Relaxed structures: Au(111) on PbO(001) (litharge structure)

The metal film is strained to fit the substrate, and the learned potential PET-MAD placed it. DFT then relaxed the substrate's upper half and the film's two nearest planes, with the rest of the film rigid.

The substrate's slab alone (28 O and 28 Pb atoms), relaxed in r2SCAN+rVV10:
56
Lattice="3.9789 7.9578 0 -11.9366 3.9789 0 0 0 28.7338" pbc="T T F"
Pb -3.98 1.99 5.5
Pb -0.001 1.99 5.5
Pb -7.959 5.969 5.5
Pb -3.98 5.969 5.5
Pb -0.001 5.969 5.5
Pb -7.959 9.948 5.5
Pb -3.98 9.948 5.5
O -0.002 0.003 6.695
O -5.97 1.991 6.697
O -1.991 1.991 6.697
O -7.959 3.981 6.695
O -3.981 3.981 6.695
O -0.002 3.981 6.695
O -9.949 5.97 6.697
O -5.97 5.97 6.697
O -1.991 5.969 6.697
O 1.987 5.969 6.697
O -7.959 7.96 6.695
O -3.981 7.96 6.695
O -0.002 7.96 6.695
O -5.97 9.948 6.697
Pb -9.947 3.979 7.889
Pb -5.968 3.979 7.889
Pb -1.989 3.979 7.889
Pb 1.989 3.979 7.889
Pb -5.968 7.958 7.889
Pb -1.989 7.958 7.889
Pb 1.989 7.958 7.889
Pb -3.982 1.988 10.548
Pb -0.003 1.988 10.548
Pb -7.961 5.967 10.548
Pb -3.982 5.967 10.548
Pb -0.003 5.967 10.548
Pb -7.961 9.945 10.548
Pb -3.982 9.945 10.548
O -1.993 1.988 11.736
O -7.961 3.977 11.736
O -3.982 3.977 11.736
O -0.003 3.977 11.736
O -9.951 5.967 11.736
O -5.972 5.967 11.736
O -1.993 5.967 11.736
O 1.986 5.967 11.736
O -7.961 7.956 11.736
O -3.982 7.956 11.736
O -0.004 7.956 11.736
O 3.975 7.956 11.736
O -5.972 9.945 11.736
O -1.993 9.945 11.736
Pb -9.951 3.977 12.925
Pb -5.972 3.977 12.925
Pb -1.993 3.977 12.925
Pb 1.986 3.977 12.925
Pb -5.972 7.956 12.925
Pb -1.993 7.956 12.925
Pb 1.986 7.956 12.925

The strained film alone (60 Au atoms), relaxed in r2SCAN+rVV10:
60
Lattice="3.9789 7.9578 0 -11.9366 3.9789 0 0 0 28.7338" pbc="T T F"
Au -6.436 2.263 15.247
Au -3.518 2.528 15.247
Au -0.6 2.794 15.248
Au -10.945 4.385 15.247
Au -8.027 4.65 15.248
Au -5.109 4.916 15.248
Au -2.192 5.181 15.247
Au 0.726 5.446 15.247
Au -9.619 7.038 15.248
Au -6.701 7.303 15.247
Au -3.783 7.568 15.248
Au -0.865 7.834 15.248
Au 2.053 8.099 15.248
Au -8.293 9.69 15.248
Au -5.375 9.956 15.248
Au -1.975 1.818 17.621
Au 0.943 2.083 17.621
Au -9.402 3.675 17.621
Au -6.484 3.94 17.621
Au -3.566 4.205 17.621
Au -0.649 4.47 17.621
Au 2.269 4.736 17.621
Au -8.076 6.327 17.621
Au -5.158 6.593 17.621
Au -2.24 6.858 17.621
Au 0.678 7.123 17.621
Au 3.596 7.388 17.621
Au -6.75 8.98 17.621
Au -3.832 9.245 17.621
Au -0.914 9.51 17.621
Au -0.421 1.102 19.945
Au -7.848 2.959 19.945
Au -4.93 3.224 19.945
Au -2.012 3.49 19.945
Au 0.906 3.755 19.945
Au -9.439 5.346 19.945
Au -6.522 5.612 19.945
Au -3.604 5.877 19.945
Au -0.686 6.142 19.945
Au 2.232 6.408 19.945
Au -8.113 7.999 19.945
Au -5.195 8.264 19.945
Au -2.277 8.53 19.945
Au 0.64 8.795 19.945
Au -6.787 10.652 19.945
Au -6.345 2.252 22.312
Au -3.427 2.517 22.312
Au -0.509 2.782 22.312
Au -10.854 4.374 22.312
Au -7.936 4.639 22.312
Au -5.018 4.904 22.312
Au -2.101 5.17 22.312
Au 0.817 5.435 22.312
Au -9.528 7.026 22.312
Au -6.61 7.292 22.312
Au -3.692 7.557 22.312
Au -0.774 7.822 22.312
Au 2.144 8.087 22.312
Au -8.202 9.679 22.312
Au -5.284 9.944 22.312
